Relaxed crystal structures

BiTa3O9 (P21/m), relaxed in r2SCANh:
{"group": "P2_1/m", "cell": {"a": 5.382, "b": 7.531, "c": 8.232, "beta": 92.58}, "sites": [["Bi", "2e", 0.0424, 0.25, 0.4381], ["Ta", "2a", 0, 0, 0], ["Ta", "4f", 0.4726, 0.0061, 0.6994], ["O", "2e", 0.0865, 0.25, 0.9839], ["O", "2e", 0.3523, 0.25, 0.6597], ["O", "2e", 0.4346, 0.25, 0.3127], ["O", "4f", 0.1575, 0.5561, 0.789], ["O", "4f", 0.2663, 0.5364, 0.4683], ["O", "4f", 0.3174, 0.5495, 0.1231]]}

Bi3ScTa12O36 (Pm), relaxed in r2SCANh:
{"group": "Pm", "cell": {"a": 10.598, "b": 7.474, "c": 8.231, "beta": 92.52}, "sites": [["Sc", "1a", 0.0278, 0, 0.4397], ["Bi", "1a", 0.5209, 0, 0.4368], ["Bi", "1b", 0.483, 0.5, 0.5653], ["Bi", "1b", 0.986, 0.5, 0.5591], ["Ta", "2c", 0.0009, 0.2497, 0.0031], ["Ta", "2c", 0.5031, 0.2506, -0.0003], ["Ta", "2c", 0.2339, 0.2405, 0.6989], ["Ta", "2c", 0.7419, 0.2415, 0.6971], ["Ta", "2c", 0.261, 0.2546, 0.3004], ["Ta", "2c", 0.77, 0.2535, 0.3019], ["O", "1a", 0.0475, 0, 0.9821], ["O", "1a", 0.5474, 0, 0.9839], ["O", "1b", 0.455, 0.5, 0.0172], ["O", "1b", 0.9522, 0.5, 0.0245], ["O", "1a", 0.1629, 0, 0.652], ["O", "1a", 0.6741, 0, 0.6609], ["O", "1b", 0.3184, 0.5, 0.344], ["O", "1b", 0.831, 0.5, 0.3424], ["O", "1a", 0.2014, 0, 0.3117], ["O", "1a", 0.7153, 0, 0.3088], ["O", "1b", 0.2766, 0.5, 0.6822], ["O", "1b", 0.7883, 0.5, 0.6856], ["O", "2c", 0.0769, 0.309, 0.7916], ["O", "2c", 0.5807, 0.3083, 0.7881], ["O", "2c", 0.4204, 0.1909, 0.2108], ["O", "2c", 0.9305, 0.1836, 0.2201], ["O", "2c", 0.1257, 0.2763, 0.466], ["O", "2c", 0.6371, 0.2887, 0.4689], ["O", "2c", 0.365, 0.2096, 0.5307], ["O", "2c", 0.8738, 0.1973, 0.5315], ["O", "2c", 0.1627, 0.3058, 0.1181], ["O", "2c", 0.6627, 0.301, 0.1243], ["O", "2c", 0.3417, 0.1971, 0.8742], ["O", "2c", 0.8401, 0.197, 0.8817]]}

Bi3HfTiTa11O36 (P1), relaxed in r2SCANh:
{"group": "P1", "cell": {"a": 10.537, "b": 7.461, "c": 8.223, "alpha": 90, "beta": 92.65, "gamma": 90.03}, "sites": [["Hf", "1a", 0.0168, 0.0027, 0.43], ["Bi", "1a", 0.5305, 0.0007, 0.435], ["Bi", "1a", 0.4853, 0.4828, 0.5671], ["Bi", "1a", 0.9843, 0.498, 0.5485], ["Ta", "1a", -0.0053, 0.2658, 0.0134], ["Ta", "1a", 1.006, 0.7646, -0.0004], ["Ta", "1a", 0.5087, 0.2443, -0.0002], ["Ta", "1a", 0.5011, 0.7428, -0.002], ["Ta", "1a", 0.2289, 0.2405, 0.7033], ["Ta", "1a", 0.2337, 0.7595, 0.6945], ["Ta", "1a", 0.7467, 0.2388, 0.6953], ["Ta", "1a", 0.7428, 0.7562, 0.6992], ["Ta", "1a", 0.263, 0.2534, 0.3003], ["Ta", "1a", 0.2633, 0.7452, 0.3011], ["Ti", "1a", 0.766, 0.2524, 0.3001], ["Ta", "1a", 0.77, 0.7422, 0.2999], ["O", "1a", 0.0481, 0.005, 0.9866], ["O", "1a", 0.5488, -0.0011, 0.9808], ["O", "1a", 0.4538, 0.4988, 0.0144], ["O", "1a", 0.9476, 0.5056, 0.0327], ["O", "1a", 0.155, 0.0007, 0.647], ["O", "1a", 0.6755, -0.0012, 0.6615], ["O", "1a", 0.3172, 0.5, 0.344], ["O", "1a", 0.8316, 0.4979, 0.3441], ["O", "1a", 0.1951, 0.0007, 0.309], ["O", "1a", 0.7171, 0.0003, 0.3091], ["O", "1a", 0.2711, 0.5003, 0.6798], ["O", "1a", 0.7908, 0.4989, 0.6842], ["O", "1a", 0.0754, 0.31, 0.7997], ["O", "1a", 0.076, 0.6953, 0.7939], ["O", "1a", 0.5818, 0.3082, 0.7857], ["O", "1a", 0.5826, 0.6903, 0.7882], ["O", "1a", 0.4207, 0.1894, 0.2093], ["O", "1a", 0.4205, 0.8098, 0.2078], ["O", "1a", 0.932, 0.1822, 0.2299], ["O", "1a", 0.9347, 0.8254, 0.2295], ["O", "1a", 0.1219, 0.2719, 0.464], ["O", "1a", 0.1212, 0.7275, 0.4621], ["O", "1a", 0.6379, 0.2863, 0.4695], ["O", "1a", 0.6405, 0.7121, 0.4683], ["O", "1a", 0.364, 0.2138, 0.5317], ["O", "1a", 0.3607, 0.7947, 0.5277], ["O", "1a", 0.8805, 0.188, 0.5379], ["O", "1a", 0.8782, 0.8093, 0.5329], ["O", "1a", 0.1622, 0.3093, 0.1206], ["O", "1a", 0.1629, 0.6934, 0.1187], ["O", "1a", 0.6638, 0.2999, 0.1284], ["O", "1a", 0.6631, 0.6976, 0.1218], ["O", "1a", 0.3415, 0.1978, 0.8734], ["O", "1a", 0.3414, 0.8047, 0.8708], ["O", "1a", 0.8382, 0.1971, 0.8864], ["O", "1a", 0.8389, 0.8042, 0.8852]]}

Bi3GaTa11NbO36 (P1), relaxed in r2SCANh:
{"group": "P1", "cell": {"a": 10.509, "b": 7.425, "c": 8.238, "alpha": 89.94, "beta": 92.53, "gamma": 90.08}, "sites": [["Nb", "1a", 0.0163, 0.0038, 0.4288], ["Bi", "1a", 0.5375, 0.0077, 0.4343], ["Bi", "1a", 0.495, 0.4759, 0.5719], ["Bi", "1a", 0.9856, 0.4978, 0.5405], ["Ta", "1a", 0.9968, 0.2643, 0.0178], ["Ta", "1a", 0.0076, 0.7618, 0.9987], ["Ta", "1a", 0.5139, 0.2558, 0.0049], ["Ta", "1a", 0.5022, 0.752, 0.9945], ["Ta", "1a", 0.2274, 0.2413, 0.7045], ["Ta", "1a", 0.2323, 0.7594, 0.6911], ["Ta", "1a", 0.7529, 0.2357, 0.6988], ["Ta", "1a", 0.7465, 0.7553, 0.7004], ["Ta", "1a", 0.2644, 0.2551, 0.3011], ["Ta", "1a", 0.2646, 0.7471, 0.3001], ["Ga", "1a", 0.7699, 0.254, 0.2993], ["Ta", "1a", 0.7701, 0.7431, 0.2983], ["O", "1a", 0.0481, 0.0047, 0.9881], ["O", "1a", 0.547, 0.9994, 0.9737], ["O", "1a", 0.4511, 0.501, 0.0068], ["O", "1a", 0.9468, 0.5056, 0.0384], ["O", "1a", 0.1463, 0.0014, 0.6398], ["O", "1a", 0.6794, 0.9977, 0.6621], ["O", "1a", 0.3124, 0.5019, 0.3434], ["O", "1a", 0.8348, 0.4973, 0.3439], ["O", "1a", 0.1843, 0.0022, 0.3084], ["O", "1a", 0.717, -0.0002, 0.308], ["O", "1a", 0.2637, 0.5014, 0.6743], ["O", "1a", 0.797, 0.497, 0.6832], ["O", "1a", 0.0748, 0.3085, 0.8055], ["O", "1a", 0.0739, 0.6969, 0.7939], ["O", "1a", 0.586, 0.3093, 0.782], ["O", "1a", 0.5863, 0.6884, 0.7865], ["O", "1a", 0.4204, 0.1877, 0.2097], ["O", "1a", 0.4189, 0.8118, 0.2035], ["O", "1a", 0.9397, 0.1766, 0.2405], ["O", "1a", 0.938, 0.8306, 0.236], ["O", "1a", 0.1189, 0.2663, 0.4612], ["O", "1a", 0.1157, 0.735, 0.4581], ["O", "1a", 0.6413, 0.2848, 0.4722], ["O", "1a", 0.6454, 0.7093, 0.4702], ["O", "1a", 0.3623, 0.215, 0.53], ["O", "1a", 0.3549, 0.801, 0.5234], ["O", "1a", 0.891, 0.1745, 0.546], ["O", "1a", 0.8838, 0.8163, 0.5323], ["O", "1a", 0.1641, 0.3107, 0.1207], ["O", "1a", 0.1636, 0.694, 0.1178], ["O", "1a", 0.6607, 0.3023, 0.1244], ["O", "1a", 0.6617, 0.6972, 0.1225], ["O", "1a", 0.3404, 0.1979, 0.8694], ["O", "1a", 0.3403, 0.8046, 0.8657], ["O", "1a", 0.8374, 0.1959, 0.8936], ["O", "1a", 0.838, 0.8039, 0.889]]}

Bi3HfTiTa11O36 (P1), relaxed in r2SCANh:
{"group": "P1", "cell": {"a": 10.75, "b": 7.542, "c": 8.309, "alpha": 89.33, "beta": 92.98, "gamma": 88.46}, "sites": [["Ti", "1a", 0.0414, 0.1014, 0.4377], ["Bi", "1a", 0.5398, 0.0267, 0.4452], ["Bi", "1a", 0.4773, 0.5416, 0.5669], ["Bi", "1a", 0.9813, 0.5443, 0.559], ["Ta", "1a", 1.0181, 0.2287, -0.0069], ["Ta", "1a", -0.0075, 0.7281, 1.0056], ["Ta", "1a", 0.5151, 0.2592, 1.0007], ["Ta", "1a", 0.491, 0.7582, 1.0029], ["Ta", "1a", 0.2467, 0.2584, 0.7], ["Ta", "1a", 0.2228, 0.7773, 0.6949], ["Ta", "1a", 0.7472, 0.245, 0.7029], ["Ta", "1a", 0.7331, 0.7535, 0.6996], ["Ta", "1a", 0.2781, 0.2705, 0.2957], ["Ta", "1a", 0.2522, 0.7651, 0.3028], ["Hf", "1a", 0.7813, 0.248, 0.3017], ["Ta", "1a", 0.7603, 0.7389, 0.2978], ["O", "1a", 0.0474, -0.013, 0.98], ["O", "1a", 0.5403, 0.9951, 0.9814], ["O", "1a", 0.4553, 0.4988, 0.0051], ["O", "1a", 0.9591, 0.4871, 0.0224], ["O", "1a", 0.1649, 0.02, 0.6411], ["O", "1a", 0.6828, 1.0006, 0.662], ["O", "1a", 0.3162, 0.5118, 0.3386], ["O", "1a", 0.8318, 0.5006, 0.3447], ["O", "1a", 0.2024, 0.0182, 0.3192], ["O", "1a", 0.7122, 0.9917, 0.3112], ["O", "1a", 0.2734, 0.5103, 0.6833], ["O", "1a", 0.7844, 0.4947, 0.686], ["O", "1a", 0.0886, 0.3012, 0.7983], ["O", "1a", 0.0726, 0.6972, 0.786], ["O", "1a", 0.5944, 0.2987, 0.795], ["O", "1a", 0.5716, 0.695, 0.7818], ["O", "1a", 0.4302, 0.1977, 0.2114], ["O", "1a", 0.4047, 0.8091, 0.1985], ["O", "1a", 0.958, 0.1655, 0.2378], ["O", "1a", 0.907, 0.7961, 0.1944], ["O", "1a", 0.1271, 0.3017, 0.4571], ["O", "1a", 0.1235, 0.7299, 0.4684], ["O", "1a", 0.6493, 0.2781, 0.4752], ["O", "1a", 0.6259, 0.7147, 0.4711], ["O", "1a", 0.3606, 0.2158, 0.5242], ["O", "1a", 0.3587, 0.7873, 0.5307], ["O", "1a", 0.8971, 0.1805, 0.5361], ["O", "1a", 0.8585, 0.7794, 0.5308], ["O", "1a", 0.1703, 0.2984, 0.1172], ["O", "1a", 0.1528, 0.7006, 0.1285], ["O", "1a", 0.6655, 0.2952, 0.117], ["O", "1a", 0.6475, 0.6934, 0.1288], ["O", "1a", 0.3514, 0.2036, 0.869], ["O", "1a", 0.3336, 0.8066, 0.8674], ["O", "1a", 0.8505, 0.1989, 0.8838], ["O", "1a", 0.8373, 0.791, 0.8754]]}

Bi3HfZrTa11O36 (P1), relaxed in r2SCANh:
{"group": "P1", "cell": {"a": 10.614, "b": 7.49, "c": 8.24, "alpha": 89.62, "beta": 92.5, "gamma": 90.05}, "sites": [["Zr", "1a", 0.0233, -0.0016, 0.4306], ["Bi", "1a", 0.5284, -0.0017, 0.4401], ["Bi", "1a", 0.4912, 0.4797, 0.5708], ["Bi", "1a", 0.9879, 0.5011, 0.5544], ["Ta", "1a", 1.0072, 0.2302, 0.0042], ["Ta", "1a", 0.0017, 0.7298, 1.0036], ["Ta", "1a", 0.5038, 0.2592, 1.0019], ["Ta", "1a", 0.5049, 0.7553, 0.9952], ["Ta", "1a", 0.2323, 0.2379, 0.6981], ["Ta", "1a", 0.2345, 0.7555, 0.6955], ["Ta", "1a", 0.7472, 0.2379, 0.6999], ["Ta", "1a", 0.7454, 0.7552, 0.6985], ["Ta", "1a", 0.2634, 0.255, 0.2987], ["Ta", "1a", 0.2659, 0.7445, 0.3], ["Hf", "1a", 0.7727, 0.2557, 0.2974], ["Ta", "1a", 0.7685, 0.7444, 0.2992], ["O", "1a", 0.0496, -0.0072, 0.9806], ["O", "1a", 0.5441, 0.9987, 0.9771], ["O", "1a", 0.4499, 0.5002, 0.008], ["O", "1a", 0.9515, 0.4927, 0.0311], ["O", "1a", 0.1581, -0.0025, 0.647], ["O", "1a", 0.6783, 0.9976, 0.6621], ["O", "1a", 0.3152, 0.4988, 0.342], ["O", "1a", 0.8382, 0.5065, 0.3476], ["O", "1a", 0.1987, -0.0007, 0.3083], ["O", "1a", 0.7124, 0.9937, 0.3082], ["O", "1a", 0.2691, 0.4976, 0.6772], ["O", "1a", 0.7921, 0.497, 0.6847], ["O", "1a", 0.077, 0.3029, 0.7943], ["O", "1a", 0.0769, 0.6883, 0.7933], ["O", "1a", 0.5818, 0.3079, 0.7821], ["O", "1a", 0.5857, 0.6905, 0.7891], ["O", "1a", 0.4211, 0.189, 0.2097], ["O", "1a", 0.4216, 0.8073, 0.2074], ["O", "1a", 0.9442, 0.1691, 0.2281], ["O", "1a", 0.9323, 0.8169, 0.222], ["O", "1a", 0.1238, 0.2697, 0.4615], ["O", "1a", 0.1212, 0.7277, 0.4611], ["O", "1a", 0.6346, 0.2861, 0.4728], ["O", "1a", 0.6416, 0.7075, 0.4711], ["O", "1a", 0.3652, 0.2115, 0.529], ["O", "1a", 0.359, 0.7937, 0.5263], ["O", "1a", 0.8783, 0.1898, 0.537], ["O", "1a", 0.8788, 0.8087, 0.5321], ["O", "1a", 0.1661, 0.3043, 0.115], ["O", "1a", 0.1635, 0.6941, 0.1196], ["O", "1a", 0.6585, 0.3044, 0.1117], ["O", "1a", 0.6616, 0.694, 0.1234], ["O", "1a", 0.3411, 0.1946, 0.8688], ["O", "1a", 0.3421, 0.7998, 0.8689], ["O", "1a", 0.8404, 0.195, 0.8881], ["O", "1a", 0.8419, 0.7984, 0.8834]]}

Bi3HfGeTa11O36 (P1), relaxed in r2SCANh:
{"group": "P1", "cell": {"a": 10.523, "b": 7.453, "c": 8.217, "alpha": 90.13, "beta": 92.76, "gamma": 90.07}, "sites": [["Hf", "1a", 0.0177, -0.0005, 0.43], ["Bi", "1a", 0.5333, 0.0135, 0.4312], ["Bi", "1a", 0.4787, 0.5092, 0.5651], ["Bi", "1a", 0.9833, 0.4853, 0.549], ["Ta", "1a", 0.9937, 0.2662, 0.0119], ["Ta", "1a", 0.0046, 0.7641, 1.0009], ["Ta", "1a", 0.5158, 0.2581, 1.0119], ["Ta", "1a", 0.5016, 0.7557, 0.9954], ["Ta", "1a", 0.2345, 0.2396, 0.7077], ["Ta", "1a", 0.2296, 0.76, 0.6946], ["Ta", "1a", 0.7395, 0.2433, 0.6983], ["Ta", "1a", 0.744, 0.7584, 0.6973], ["Ta", "1a", 0.2623, 0.2534, 0.3023], ["Ta", "1a", 0.2627, 0.746, 0.2992], ["Ge", "1a", 0.7717, 0.2484, 0.3115], ["Ta", "1a", 0.7694, 0.7393, 0.2999], ["O", "1a", 0.0481, 0.0041, 0.9889], ["O", "1a", 0.5486, 1.0008, 0.98], ["O", "1a", 0.4569, 0.5016, 0.0161], ["O", "1a", 0.9454, 0.5054, 0.0305], ["O", "1a", 0.155, 0.0006, 0.6476], ["O", "1a", 0.6757, 0.9999, 0.6609], ["O", "1a", 0.3174, 0.4998, 0.344], ["O", "1a", 0.8287, 0.4908, 0.3418], ["O", "1a", 0.1945, -0.0011, 0.3077], ["O", "1a", 0.7194, 0.0024, 0.3099], ["O", "1a", 0.2736, 0.5, 0.6804], ["O", "1a", 0.7912, 0.5002, 0.6839], ["O", "1a", 0.0764, 0.3094, 0.7982], ["O", "1a", 0.0754, 0.693, 0.795], ["O", "1a", 0.5835, 0.3107, 0.7901], ["O", "1a", 0.5805, 0.6917, 0.7834], ["O", "1a", 0.4214, 0.1895, 0.2124], ["O", "1a", 0.419, 0.8104, 0.2055], ["O", "1a", 0.9258, 0.1839, 0.2267], ["O", "1a", 0.9352, 0.822, 0.2306], ["O", "1a", 0.1198, 0.2687, 0.4616], ["O", "1a", 0.1222, 0.7284, 0.4626], ["O", "1a", 0.6423, 0.2835, 0.4644], ["O", "1a", 0.6401, 0.7119, 0.4668], ["O", "1a", 0.3608, 0.2105, 0.5314], ["O", "1a", 0.3636, 0.7852, 0.5293], ["O", "1a", 0.8772, 0.1942, 0.5269], ["O", "1a", 0.8777, 0.8106, 0.5329], ["O", "1a", 0.1604, 0.3082, 0.1223], ["O", "1a", 0.1623, 0.6897, 0.1181], ["O", "1a", 0.667, 0.2965, 0.1367], ["O", "1a", 0.6635, 0.7006, 0.1206], ["O", "1a", 0.3439, 0.1998, 0.8784], ["O", "1a", 0.3395, 0.8053, 0.8697], ["O", "1a", 0.8407, 0.1944, 0.8798], ["O", "1a", 0.8382, 0.8054, 0.8855]]}

Bi5Ti2Ta15Nb2O54 (P1), relaxed in r2SCANh:
{"group": "P1", "cell": {"a": 15.857, "b": 7.48, "c": 8.215, "alpha": 90.03, "beta": 92.7, "gamma": 89.83}, "sites": [["Nb", "1a", 0.0221, 0.007, 0.4288], ["Nb", "1a", 0.4954, 0.2413, 0.7057], ["Ti", "1a", 0.1731, 0.2584, 0.3007], ["Ti", "1a", 0.8294, 0.7606, 0.7014], ["Bi", "1a", 0.6868, 0.997, 0.448], ["Bi", "1a", 0.3272, 0.4828, 0.5652], ["Bi", "1a", 0.986, 0.5218, 0.5661], ["Bi", "1a", 0.346, 0.0048, 0.4359], ["Bi", "1a", 0.6634, 0.5123, 0.5772], ["Ta", "1a", 0.0043, 0.2672, 0.008], ["Ta", "1a", -0.0005, 0.7666, -0.0013], ["Ta", "1a", 0.6742, 0.2589, 0.0045], ["Ta", "1a", 0.6744, 0.7582, -0.0018], ["Ta", "1a", 0.3282, 0.2592, 0.0058], ["Ta", "1a", 0.3344, 0.7597, -0.0033], ["Ta", "1a", 0.1524, 0.2454, 0.691], ["Ta", "1a", 0.1547, 0.7608, 0.6943], ["Ta", "1a", 0.8337, 0.2364, 0.7033], ["Ta", "1a", 0.1738, 0.7371, 0.2965], ["Ta", "1a", 0.8504, 0.2509, 0.3076], ["Ta", "1a", 0.8485, 0.746, 0.3056], ["Ta", "1a", 0.4929, 0.7566, 0.7], ["Ta", "1a", 0.5124, 0.2565, 0.2999], ["Ta", "1a", 0.5119, 0.7427, 0.3], ["O", "1a", 0.0323, 0.0027, 0.983], ["O", "1a", 0.7039, 0.0006, 0.9833], ["O", "1a", 0.2989, 0.5035, 0.0131], ["O", "1a", 0.9676, 0.5024, 0.0353], ["O", "1a", 0.3616, 0.0029, 0.9795], ["O", "1a", 0.6416, 0.5, 0.0138], ["O", "1a", 0.0981, 0.0023, 0.6447], ["O", "1a", 0.787, -0.0033, 0.6621], ["O", "1a", 0.2062, 0.4988, 0.345], ["O", "1a", 0.8901, 0.4988, 0.3441], ["O", "1a", 0.4503, -0.0002, 0.6607], ["O", "1a", 0.5502, 0.499, 0.3386], ["O", "1a", 0.1226, 0.0012, 0.3058], ["O", "1a", 0.8114, -0.0011, 0.3074], ["O", "1a", 0.1749, 0.5037, 0.6734], ["O", "1a", 0.8634, 0.4968, 0.6846], ["O", "1a", 0.4789, -0.0006, 0.3134], ["O", "1a", 0.5252, 0.4996, 0.6919], ["O", "1a", 0.0506, 0.3121, 0.7977], ["O", "1a", 0.0481, 0.6963, 0.7899], ["O", "1a", 0.7265, 0.3054, 0.79], ["O", "1a", 0.7233, 0.6902, 0.7844], ["O", "1a", 0.2767, 0.1921, 0.2101], ["O", "1a", 0.2769, 0.8127, 0.2077], ["O", "1a", 0.9613, 0.1734, 0.2355], ["O", "1a", 0.9577, 0.8288, 0.2302], ["O", "1a", 0.3848, 0.3111, 0.7844], ["O", "1a", 0.3861, 0.6927, 0.79], ["O", "1a", 0.6178, 0.1949, 0.2091], ["O", "1a", 0.6176, 0.8044, 0.2085], ["O", "1a", 0.0803, 0.2594, 0.4615], ["O", "1a", 0.0775, 0.7436, 0.459], ["O", "1a", 0.7657, 0.2848, 0.4722], ["O", "1a", 0.7609, 0.714, 0.4685], ["O", "1a", 0.2419, 0.2102, 0.5303], ["O", "1a", 0.2357, 0.8041, 0.5251], ["O", "1a", 0.9234, 0.1779, 0.533], ["O", "1a", 0.9214, 0.8026, 0.5324], ["O", "1a", 0.4185, 0.2898, 0.4652], ["O", "1a", 0.4235, 0.708, 0.4703], ["O", "1a", 0.5765, 0.2094, 0.5316], ["O", "1a", 0.5822, 0.7845, 0.5329], ["O", "1a", 0.1113, 0.3045, 0.1226], ["O", "1a", 0.1072, 0.6953, 0.1136], ["O", "1a", 0.7812, 0.3018, 0.1268], ["O", "1a", 0.78, 0.6962, 0.1242], ["O", "1a", 0.2248, 0.1996, 0.8664], ["O", "1a", 0.2247, 0.8067, 0.8701], ["O", "1a", 0.8958, 0.195, 0.8919], ["O", "1a", 0.8914, 0.8, 0.8815], ["O", "1a", 0.438, 0.2983, 0.1226], ["O", "1a", 0.4382, 0.7001, 0.1233], ["O", "1a", 0.5654, 0.1962, 0.8801], ["O", "1a", 0.5647, 0.8022, 0.8768]]}

Bi5Hf2Ta15Nb2O54 (P1), relaxed in r2SCANh:
{"group": "P1", "cell": {"a": 16.069, "b": 7.567, "c": 8.295, "alpha": 90.5, "beta": 92.87, "gamma": 91.48}, "sites": [["Nb", "1a", 0.0306, -0.0498, 0.4402], ["Nb", "1a", 0.4894, 0.2363, 0.7038], ["Hf", "1a", 0.1706, 0.2351, 0.2972], ["Hf", "1a", 0.8331, 0.7705, 0.7051], ["Bi", "1a", 0.6906, 0.9944, 0.4412], ["Bi", "1a", 0.3221, 0.4602, 0.5611], ["Bi", "1a", 0.9864, 0.4631, 0.5718], ["Bi", "1a", 0.3524, -0.036, 0.4399], ["Bi", "1a", 0.6536, 0.479, 0.5648], ["Ta", "1a", -0.0021, 0.2775, 0.0071], ["Ta", "1a", 0.0074, 0.7765, -0.0084], ["Ta", "1a", 0.6658, 0.2768, 0.0076], ["Ta", "1a", 0.6744, 0.7745, -0.0076], ["Ta", "1a", 0.3286, 0.2536, 0.0069], ["Ta", "1a", 0.3407, 0.7547, -0.0075], ["Ta", "1a", 0.1511, 0.2205, 0.7001], ["Ta", "1a", 0.1607, 0.7338, 0.6973], ["Ta", "1a", 0.8224, 0.2538, 0.7032], ["Ta", "1a", 0.1802, 0.723, 0.2934], ["Ta", "1a", 0.844, 0.2693, 0.3014], ["Ta", "1a", 0.8507, 0.7604, 0.2996], ["Ta", "1a", 0.4964, 0.7492, 0.697], ["Ta", "1a", 0.507, 0.2511, 0.3001], ["Ta", "1a", 0.516, 0.7403, 0.3003], ["O", "1a", 0.0356, 0.0129, 0.9802], ["O", "1a", 0.6974, 0.0168, 0.9847], ["O", "1a", 0.3048, 0.4947, 0.0105], ["O", "1a", 0.9697, 0.5117, 0.0184], ["O", "1a", 0.3615, -0.0025, 0.976], ["O", "1a", 0.6389, 0.5131, 0.0174], ["O", "1a", 0.1098, -0.0242, 0.6519], ["O", "1a", 0.7819, 0.0151, 0.6578], ["O", "1a", 0.2114, 0.4895, 0.3478], ["O", "1a", 0.885, 0.5195, 0.34], ["O", "1a", 0.4531, -0.0056, 0.6582], ["O", "1a", 0.5466, 0.4991, 0.3389], ["O", "1a", 0.1322, -0.0284, 0.306], ["O", "1a", 0.8123, 0.0153, 0.3088], ["O", "1a", 0.1745, 0.4828, 0.6747], ["O", "1a", 0.8657, 0.5084, 0.6864], ["O", "1a", 0.4782, -0.0028, 0.3146], ["O", "1a", 0.5227, 0.4993, 0.6876], ["O", "1a", 0.0458, 0.3019, 0.7794], ["O", "1a", 0.0535, 0.6948, 0.7931], ["O", "1a", 0.7166, 0.3238, 0.7857], ["O", "1a", 0.7238, 0.7053, 0.7964], ["O", "1a", 0.279, 0.1838, 0.2008], ["O", "1a", 0.2831, 0.7998, 0.2093], ["O", "1a", 0.9434, 0.2099, 0.204], ["O", "1a", 0.9654, 0.8423, 0.2384], ["O", "1a", 0.3833, 0.3006, 0.7818], ["O", "1a", 0.3903, 0.6926, 0.7908], ["O", "1a", 0.6105, 0.2062, 0.204], ["O", "1a", 0.6172, 0.8104, 0.2097], ["O", "1a", 0.069, 0.211, 0.4639], ["O", "1a", 0.0846, 0.7182, 0.4621], ["O", "1a", 0.7521, 0.2956, 0.4671], ["O", "1a", 0.7693, 0.7335, 0.4652], ["O", "1a", 0.2364, 0.2079, 0.5366], ["O", "1a", 0.2407, 0.785, 0.5283], ["O", "1a", 0.9059, 0.2279, 0.5292], ["O", "1a", 0.933, 0.8458, 0.5334], ["O", "1a", 0.4185, 0.2842, 0.4668], ["O", "1a", 0.4214, 0.7108, 0.4663], ["O", "1a", 0.5768, 0.2238, 0.5317], ["O", "1a", 0.5781, 0.7904, 0.5277], ["O", "1a", 0.1035, 0.3113, 0.1129], ["O", "1a", 0.1089, 0.69, 0.1183], ["O", "1a", 0.772, 0.317, 0.126], ["O", "1a", 0.7783, 0.7197, 0.1266], ["O", "1a", 0.223, 0.19, 0.8724], ["O", "1a", 0.2297, 0.7831, 0.8724], ["O", "1a", 0.8913, 0.2041, 0.8753], ["O", "1a", 0.8982, 0.8119, 0.905], ["O", "1a", 0.4376, 0.2946, 0.122], ["O", "1a", 0.4409, 0.7028, 0.1242], ["O", "1a", 0.5603, 0.2061, 0.8762], ["O", "1a", 0.565, 0.8044, 0.8743]]}
